Relaxed structures from a DFT study of interstitial Ge at the 30° Shockley partial in Ge (Fd-3m)

They can include metastable forms and reference structures, such as a clean host or a free molecule. Learned potentials proposed many of the starting structures, and made any amorphous part.

The defect in the dipole's cell (Ge577), relaxed in r2SCAN:
577
Lattice="21.4749 -19.7064 0.976 20.3655 19.7064 -0.8394 0 0 16.0607" pbc="T T T"
Ge 12.513 9.437 -0.333
Ge 28.77 10.241 -0.284
Ge 17.221 6.147 -0.157
Ge 26.484 6.96 -0.179
Ge 26.467 9.408 -0.195
Ge 14.853 10.248 -0.216
Ge 14.881 12.72 -0.199
Ge 17.273 3.689 -0.085
Ge 24.224 3.684 -0.057
Ge 24.178 6.137 -0.124
Ge 19.542 6.96 -0.127
Ge 19.525 9.418 -0.147
Ge 21.845 10.234 -0.143
Ge 21.856 12.692 -0.119
Ge 17.225 13.52 -0.129
Ge 24.172 13.512 -0.145
Ge 17.293 15.981 -0.058
Ge 24.214 15.969 -0.082
Ge 21.923 2.858 -0.036
Ge 19.635 16.809 -0.031
Ge 19.726 -0.42 0.098
Ge 15.194 0.406 0.079
Ge 22.021 0.402 0.084
Ge 28.73 0.41 0.11
Ge 19.875 -2.875 0.202
Ge 12.933 -0.431 0.155
Ge 26.505 -0.438 0.167
Ge 24.529 -3.708 0.25
Ge 12.968 -2.904 0.288
Ge 26.837 -2.875 0.302
Ge 29.322 -6.941 0.439
Ge 10.747 -6.311 0.457
Ge 31.656 -6.075 0.538
Ge 10.742 -3.903 0.457
Ge 31.644 -3.578 0.488
Ge 8.411 -7.033 0.58
Ge 6.15 -2.897 0.698
Ge 34.027 -2.83 0.86
Ge 6.218 -0.41 0.873
Ge 3.965 0.43 0.965
Ge 41.327 -0.426 1.097
Ge 39.047 0.415 1.146
Ge 4.243 2.889 1.196
Ge 34.254 -0.381 1.288
Ge 6.61 3.691 1.28
Ge 6.652 6.159 1.37
Ge 34.561 3.755 1.481
Ge 34.579 6.193 1.528
Ge 8.999 6.947 1.585
Ge 11.346 10.281 1.647
Ge 32.253 2.982 1.716
Ge 29.941 7.001 1.678
Ge 29.938 9.441 1.695
Ge 9.609 -0.658 1.788
Ge 11.436 2.813 1.757
Ge 13.752 3.677 1.838
Ge 13.71 6.144 1.752
Ge 27.645 6.159 1.825
Ge 16.038 6.964 1.832
Ge 16.029 9.429 1.805
Ge 25.311 10.225 1.822
Ge 25.316 12.674 1.842
Ge 27.678 3.709 1.896
Ge 20.706 6.137 1.893
Ge 23.018 6.955 1.883
Ge 23 9.409 1.862
Ge 18.359 10.239 1.856
Ge 18.38 12.7 1.88
Ge 20.708 13.517 1.898
Ge 18.446 2.862 1.951
Ge 25.383 2.868 1.961
Ge 20.757 3.681 1.96
Ge 20.767 15.975 1.967
Ge 23.089 16.806 1.95
Ge 16.275 -0.421 2.142
Ge 23.143 -0.425 2.13
Ge 30.028 -0.393 2.06
Ge 11.751 0.384 2.135
Ge 18.571 0.407 2.106
Ge 25.403 0.415 2.14
Ge 18.781 -16.82 2.176
Ge 21.1 -15.985 2.16
Ge 21.143 -13.527 2.24
Ge 21.045 -3.699 2.224
Ge 16.413 -2.878 2.231
Ge 23.351 -2.877 2.238
Ge 16.522 -12.697 2.294
Ge 23.468 -12.708 2.261
Ge 16.519 -10.248 2.327
Ge 23.478 -10.247 2.298
Ge 18.83 -9.427 2.29
Ge 18.8 -6.973 2.283
Ge 25.788 -6.97 2.334
Ge 14.168 -6.173 2.345
Ge 21.111 -6.154 2.277
Ge 14.123 -3.717 2.293
Ge 28.059 -3.681 2.344
Ge 32.213 0.62 2.344
Ge 11.893 -9.475 2.449
Ge 25.807 -9.432 2.35
Ge 28.116 -6.145 2.419
Ge 9.587 -3.015 2.43
Ge 30.379 -2.816 2.426
Ge 30.493 -10.272 2.518
Ge 11.879 -7.034 2.476
Ge 32.84 -6.938 2.578
Ge 7.258 -6.224 2.607
Ge 7.284 -3.784 2.65
Ge 35.192 -6.155 2.775
Ge 35.239 -3.687 2.848
Ge 7.595 0.375 2.795
Ge 37.615 -2.893 2.929
Ge 2.86 -0.428 2.966
Ge 0.582 0.417 3.018
Ge 37.905 -0.435 3.135
Ge 35.64 0.395 3.221
Ge 7.81 2.825 3.268
Ge 35.705 2.876 3.43
Ge 10.178 6.087 3.629
Ge 33.425 7.002 3.557
Ge 10.176 3.589 3.689
Ge 31.089 3.876 3.689
Ge 31.087 6.283 3.691
Ge 12.511 6.947 3.732
Ge 12.515 9.432 3.685
Ge 28.784 10.233 3.733
Ge 26.49 6.972 3.84
Ge 26.471 9.421 3.823
Ge 14.853 10.245 3.8
Ge 14.878 12.716 3.819
Ge 14.942 2.858 3.893
Ge 28.855 2.891 3.888
Ge 17.263 3.683 3.935
Ge 17.213 6.143 3.86
Ge 24.184 6.144 3.895
Ge 19.536 6.957 3.89
Ge 19.524 9.416 3.867
Ge 21.845 10.234 3.872
Ge 21.865 12.692 3.893
Ge 17.22 13.52 3.889
Ge 24.184 13.512 3.867
Ge 24.239 15.971 3.926
Ge 21.928 2.864 3.984
Ge 24.23 3.691 3.962
Ge 17.281 15.98 3.961
Ge 19.621 16.808 3.986
Ge 19.742 -0.417 4.124
Ge 26.616 -0.413 4.128
Ge 15.066 0.404 4.131
Ge 22.022 0.409 4.124
Ge 28.887 0.423 4.055
Ge 22.235 -16.816 4.158
Ge 17.642 -15.983 4.205
Ge 24.572 -15.984 4.188
Ge 17.58 -3.701 4.241
Ge 19.878 -2.873 4.22
Ge 12.762 -0.457 4.235
Ge 17.672 -13.527 4.281
Ge 24.626 -13.523 4.272
Ge 19.988 -12.704 4.257
Ge 26.964 -12.711 4.343
Ge 19.991 -10.246 4.294
Ge 15.362 -9.43 4.345
Ge 22.31 -9.427 4.302
Ge 15.338 -6.98 4.342
Ge 22.284 -6.97 4.292
Ge 17.641 -6.155 4.292
Ge 24.605 -6.154 4.325
Ge 24.542 -3.696 4.265
Ge 12.969 -2.906 4.31
Ge 26.856 -2.862 4.314
Ge 13.064 -10.273 4.427
Ge 26.986 -10.241 4.372
Ge 29.325 -9.426 4.497
Ge 29.33 -6.942 4.452
Ge 10.7 -6.181 4.481
Ge 31.669 -6.085 4.548
Ge 10.684 -3.717 4.49
Ge 31.679 -3.592 4.489
Ge 8.406 -7.026 4.599
Ge 6.198 -2.929 4.703
Ge 6.429 -0.462 4.815
Ge 34.08 -2.854 4.859
Ge 4.136 0.409 4.92
Ge 32.301 0.625 4.923
Ge 41.261 -0.426 5.141
Ge 34.46 -0.419 5.208
Ge 38.978 0.415 5.196
Ge 4.272 2.879 5.197
Ge 6.628 3.684 5.274
Ge 6.664 6.155 5.374
Ge 34.59 3.77 5.459
Ge 34.593 6.206 5.536
Ge 32.294 2.98 5.587
Ge 9.006 6.947 5.595
Ge 29.945 7.016 5.736
Ge 29.939 9.45 5.736
Ge 11.347 10.282 5.663
Ge 11.403 2.795 5.789
Ge 13.697 6.134 5.775
Ge 27.652 6.158 5.839
Ge 16.026 9.421 5.821
Ge 25.309 10.225 5.841
Ge 13.733 3.66 5.861
Ge 27.694 3.705 5.893
Ge 20.706 6.141 5.908
Ge 16.03 6.956 5.85
Ge 23.018 6.959 5.899
Ge 22.998 9.411 5.879
Ge 18.359 10.233 5.869
Ge 18.387 12.693 5.89
Ge 25.309 12.673 5.867
Ge 20.714 13.515 5.907
Ge 30.262 -0.361 5.972
Ge 18.449 2.866 5.965
Ge 25.401 2.868 5.974
Ge 20.759 3.686 5.976
Ge 20.78 15.974 5.969
Ge 23.105 16.808 5.952
Ge 16.3 -0.422 6.117
Ge 23.204 -0.418 6.138
Ge 18.581 0.411 6.103
Ge 25.495 0.413 6.126
Ge 18.768 -16.818 6.194
Ge 21.092 -15.982 6.18
Ge 21.053 -3.692 6.24
Ge 16.416 -2.878 6.24
Ge 21.139 -13.524 6.257
Ge 16.533 -12.687 6.304
Ge 23.465 -12.699 6.279
Ge 16.525 -10.238 6.341
Ge 23.482 -10.238 6.313
Ge 18.835 -9.42 6.307
Ge 18.805 -6.966 6.302
Ge 25.802 -6.956 6.348
Ge 21.117 -6.148 6.294
Ge 14.128 -3.718 6.316
Ge 23.362 -2.872 6.252
Ge 11.574 0.357 6.259
Ge 11.894 -9.471 6.439
Ge 25.812 -9.421 6.367
Ge 11.883 -7.034 6.441
Ge 14.173 -6.172 6.354
Ge 28.135 -6.128 6.429
Ge 28.096 -3.657 6.351
Ge 30.433 -2.798 6.42
Ge 30.495 -10.272 6.533
Ge 32.839 -6.938 6.599
Ge 7.251 -6.231 6.634
Ge 9.553 -3.005 6.582
Ge 7.26 -3.793 6.703
Ge 35.191 -6.161 6.797
Ge 35.243 -3.695 6.876
Ge 2.946 -0.425 6.907
Ge 7.405 0.414 6.923
Ge 37.607 -2.889 6.953
Ge 0.674 0.421 6.96
Ge 37.804 -0.421 7.187
Ge 9.535 -0.652 7.259
Ge 35.512 0.447 7.274
Ge 7.772 2.85 7.303
Ge 35.675 2.912 7.447
Ge 10.168 6.095 7.65
Ge 33.433 7.007 7.569
Ge 10.157 3.598 7.713
Ge 31.155 3.71 7.67
Ge 31.136 6.167 7.691
Ge 12.512 9.442 7.705
Ge 12.504 6.954 7.752
Ge 26.469 9.41 7.837
Ge 14.856 10.242 7.816
Ge 28.773 10.24 7.755
Ge 14.888 12.71 7.833
Ge 14.957 2.858 7.906
Ge 28.868 2.893 7.892
Ge 17.269 3.692 7.949
Ge 24.182 6.14 7.908
Ge 17.218 6.151 7.876
Ge 19.539 6.964 7.907
Ge 26.488 6.962 7.852
Ge 19.523 9.421 7.885
Ge 21.843 10.237 7.89
Ge 21.856 12.695 7.913
Ge 17.231 13.516 7.896
Ge 24.171 13.514 7.887
Ge 24.213 15.971 7.949
Ge 29.059 0.446 7.996
Ge 21.931 2.861 7.995
Ge 24.234 3.686 7.971
Ge 17.307 15.975 7.963
Ge 19.649 16.809 7.99
Ge 19.733 -0.416 8.135
Ge 26.749 -0.405 8.102
Ge 15.183 0.408 8.117
Ge 22.032 0.406 8.122
Ge 22.259 -16.814 8.159
Ge 17.632 -15.981 8.224
Ge 24.592 -15.984 8.188
Ge 19.878 -2.871 8.234
Ge 12.926 -0.431 8.191
Ge 17.67 -13.523 8.297
Ge 24.636 -13.522 8.278
Ge 19.987 -12.701 8.274
Ge 19.995 -10.243 8.309
Ge 22.315 -9.422 8.318
Ge 22.295 -6.963 8.307
Ge 17.634 -6.15 8.308
Ge 24.618 -6.144 8.339
Ge 17.577 -3.694 8.257
Ge 24.561 -3.684 8.276
Ge 12.966 -2.904 8.32
Ge 26.884 -2.857 8.321
Ge 26.974 -12.714 8.352
Ge 13.05 -10.253 8.442
Ge 26.991 -10.242 8.385
Ge 15.36 -9.432 8.361
Ge 15.33 -6.981 8.359
Ge 29.327 -9.421 8.511
Ge 29.331 -6.935 8.469
Ge 10.747 -6.31 8.49
Ge 10.74 -3.903 8.49
Ge 31.675 -3.581 8.51
Ge 8.411 -7.034 8.617
Ge 31.668 -6.077 8.568
Ge 6.149 -2.896 8.729
Ge 34.068 -2.85 8.88
Ge 6.218 -0.409 8.903
Ge 3.966 0.431 8.992
Ge 41.386 -0.429 9.088
Ge 39.126 0.422 9.11
Ge 4.245 2.891 9.225
Ge 34.371 -0.408 9.274
Ge 6.611 3.694 9.31
Ge 6.654 6.163 9.401
Ge 34.588 3.769 9.505
Ge 34.593 6.206 9.554
Ge 9 6.954 9.617
Ge 32.276 3.018 9.715
Ge 29.963 6.985 9.715
Ge 29.946 9.429 9.732
Ge 11.345 10.299 9.686
Ge 9.603 -0.658 9.825
Ge 11.434 2.814 9.789
Ge 13.709 6.146 9.785
Ge 27.661 6.153 9.848
Ge 16.028 9.43 9.841
Ge 13.75 3.678 9.871
Ge 27.703 3.702 9.906
Ge 20.706 6.139 9.923
Ge 16.037 6.966 9.866
Ge 23.019 6.956 9.913
Ge 22.999 9.41 9.893
Ge 18.358 10.241 9.888
Ge 25.312 10.225 9.854
Ge 18.379 12.702 9.913
Ge 25.314 12.675 9.875
Ge 20.706 13.52 9.93
Ge 18.448 2.864 9.979
Ge 25.409 2.865 9.978
Ge 20.759 3.683 9.987
Ge 20.765 15.978 9.999
Ge 23.088 16.808 9.981
Ge 23.242 -0.416 10.119
Ge 30.122 -0.392 10.082
Ge 18.57 0.409 10.134
Ge 25.545 0.411 10.095
Ge 18.8 -16.815 10.191
Ge 21.114 -15.98 10.182
Ge 16.274 -0.421 10.173
Ge 11.745 0.385 10.169
Ge 32.318 0.626 10.164
Ge 21.151 -13.522 10.267
Ge 16.534 -12.687 10.324
Ge 23.475 -12.701 10.29
Ge 23.485 -10.24 10.327
Ge 18.837 -9.419 10.32
Ge 18.809 -6.965 10.312
Ge 21.121 -6.145 10.305
Ge 14.123 -3.717 10.325
Ge 21.06 -3.689 10.25
Ge 16.413 -2.878 10.262
Ge 23.371 -2.87 10.261
Ge 16.526 -10.239 10.356
Ge 25.814 -9.423 10.38
Ge 25.8 -6.958 10.364
Ge 14.169 -6.172 10.377
Ge 28.129 -6.132 10.449
Ge 28.085 -3.666 10.373
Ge 11.895 -9.472 10.484
Ge 11.88 -7.032 10.509
Ge 9.584 -3.015 10.464
Ge 30.415 -2.815 10.452
Ge 30.495 -10.262 10.551
Ge 32.84 -6.912 10.625
Ge 7.256 -6.222 10.641
Ge 7.28 -3.783 10.683
Ge 35.204 -6.156 10.806
Ge 7.586 0.376 10.83
Ge 35.265 -3.692 10.877
Ge 37.643 -2.894 10.949
Ge 2.86 -0.425 10.995
Ge 0.583 0.42 11.043
Ge 38.059 -0.45 11.099
Ge 35.846 0.42 11.113
Ge 7.807 2.826 11.3
Ge 35.746 2.88 11.442
Ge 33.433 6.99 11.589
Ge 10.174 3.591 11.721
Ge 31.096 3.816 11.721
Ge 10.177 6.09 11.66
Ge 31.106 6.239 11.731
Ge 12.513 9.438 11.718
Ge 12.509 6.951 11.763
Ge 28.786 10.228 11.763
Ge 14.852 10.251 11.836
Ge 14.944 2.857 11.922
Ge 28.844 2.896 11.924
Ge 17.213 6.143 11.891
Ge 24.189 6.138 11.918
Ge 19.536 6.959 11.92
Ge 26.497 6.963 11.863
Ge 19.523 9.418 11.898
Ge 26.474 9.413 11.85
Ge 21.844 10.236 11.903
Ge 14.877 12.723 11.859
Ge 21.862 12.695 11.926
Ge 17.219 13.524 11.923
Ge 24.181 13.514 11.899
Ge 21.937 2.861 12.004
Ge 17.264 3.683 11.964
Ge 24.239 3.683 11.979
Ge 17.28 15.984 11.998
Ge 24.234 15.973 11.959
Ge 19.619 16.812 12.02
Ge 19.772 -0.417 12.13
Ge 26.666 -0.404 12.149
Ge 22.065 0.406 12.111
Ge 28.943 0.442 12.076
Ge 22.237 -16.813 12.187
Ge 17.671 -15.973 12.225
Ge 24.574 -15.981 12.218
Ge 19.884 -2.872 12.245
Ge 15.066 0.403 12.16
Ge 17.687 -13.52 12.308
Ge 24.629 -13.519 12.302
Ge 19.999 -12.697 12.286
Ge 19.997 -10.24 12.323
Ge 22.315 -9.422 12.332
Ge 22.29 -6.964 12.322
Ge 17.643 -6.155 12.32
Ge 17.584 -3.7 12.268
Ge 24.553 -3.689 12.292
Ge 12.968 -2.906 12.341
Ge 26.869 -2.856 12.342
Ge 12.763 -0.457 12.265
Ge 26.968 -12.703 12.373
Ge 26.992 -10.23 12.403
Ge 15.363 -9.433 12.376
Ge 15.34 -6.982 12.372
Ge 24.611 -6.148 12.355
Ge 13.066 -10.282 12.459
Ge 29.331 -9.406 12.529
Ge 29.34 -6.914 12.489
Ge 10.699 -6.182 12.513
Ge 10.683 -3.719 12.521
Ge 8.407 -7.03 12.63
Ge 31.675 -6.02 12.594
Ge 31.693 -3.496 12.55
Ge 32.665 0.514 12.607
Ge 6.192 -2.927 12.736
Ge 34.135 -2.795 12.872
Ge 6.414 -0.459 12.851
Ge 4.117 0.41 12.962
Ge 34.806 -0.398 13.117
Ge 41.266 -0.422 13.175
Ge 38.986 0.416 13.229
Ge 4.266 2.88 13.23
Ge 6.624 3.685 13.305
Ge 6.662 6.156 13.405
Ge 34.611 3.729 13.495
Ge 32.315 2.935 13.638
Ge 34.594 6.176 13.564
Ge 9.005 6.951 13.625
Ge 11.344 10.293 13.693
Ge 11.404 2.795 13.818
Ge 13.699 6.132 13.803
Ge 29.947 6.996 13.764
Ge 29.941 9.436 13.763
Ge 13.734 3.659 13.89
Ge 27.679 3.698 13.936
Ge 20.708 6.138 13.934
Ge 27.649 6.151 13.87
Ge 16.031 6.957 13.881
Ge 23.021 6.954 13.923
Ge 16.026 9.423 13.853
Ge 22.999 9.407 13.906
Ge 18.358 10.235 13.901
Ge 25.31 10.222 13.868
Ge 18.383 12.697 13.924
Ge 25.309 12.671 13.895
Ge 20.711 13.518 13.941
Ge 18.454 2.863 13.99
Ge 25.386 2.863 14.003
Ge 20.763 3.682 13.999
Ge 20.772 15.977 14.006
Ge 23.097 16.809 13.987
Ge 16.313 -0.423 14.137
Ge 23.193 -0.422 14.149
Ge 18.599 0.408 14.115
Ge 25.478 0.407 14.139
Ge 18.773 -16.817 14.223
Ge 21.095 -15.983 14.212
Ge 29.911 -0.323 14.223
Ge 21.141 -13.525 14.289
Ge 16.533 -12.701 14.333
Ge 23.465 -12.701 14.31
Ge 23.48 -10.241 14.344
Ge 18.832 -9.426 14.337
Ge 18.802 -6.971 14.331
Ge 21.113 -6.152 14.323
Ge 14.13 -3.721 14.345
Ge 21.05 -3.696 14.267
Ge 16.419 -2.88 14.267
Ge 23.358 -2.876 14.278
Ge 11.576 0.358 14.289
Ge 16.522 -10.249 14.371
Ge 25.809 -9.424 14.397
Ge 25.794 -6.96 14.38
Ge 14.174 -6.176 14.384
Ge 28.075 -3.658 14.392
Ge 11.894 -9.478 14.47
Ge 11.884 -7.04 14.471
Ge 28.121 -6.127 14.466
Ge 30.384 -2.754 14.484
Ge 30.495 -10.266 14.563
Ge 32.834 -6.922 14.63
Ge 9.552 -3.005 14.611
Ge 7.249 -6.229 14.661
Ge 7.259 -3.792 14.731
Ge 35.183 -6.136 14.831
Ge 35.231 -3.662 14.918
Ge 32.052 0.57 14.921
Ge 37.602 -2.881 14.991
Ge 2.919 -0.423 14.954
Ge 0.636 0.419 15.021
Ge 7.404 0.414 14.953
Ge 37.804 -0.416 15.233
Ge 9.536 -0.652 15.285
Ge 7.771 2.849 15.333
Ge 35.512 0.444 15.354
Ge 35.68 2.905 15.499
Ge 33.42 6.978 15.597
Ge 10.157 3.597 15.741
Ge 31.113 3.665 15.734
Ge 10.168 6.093 15.678
Ge 31.114 6.141 15.728
Ge 12.505 6.951 15.778
Ge 14.96 2.856 15.933
Ge 28.806 2.859 15.95
Ge 22.248 -16.816 16.198
Ge 24.584 -15.986 16.223
Ge 17.634 -15.987 16.258
Ge 17.667 -13.53 16.33
Ge 24.631 -13.525 16.31
Ge 19.984 -12.708 16.305
Ge 19.989 -10.251 16.34
Ge 22.307 -9.432 16.348
Ge 22.28 -6.976 16.338
Ge 17.63 -6.157 16.338
Ge 17.574 -3.699 16.286
Ge 26.97 -12.718 16.383
Ge 26.987 -10.246 16.415
Ge 15.353 -9.444 16.391
Ge 15.326 -6.99 16.389
Ge 24.598 -6.162 16.372
Ge 13.044 -10.274 16.471
Ge 29.323 -9.425 16.542
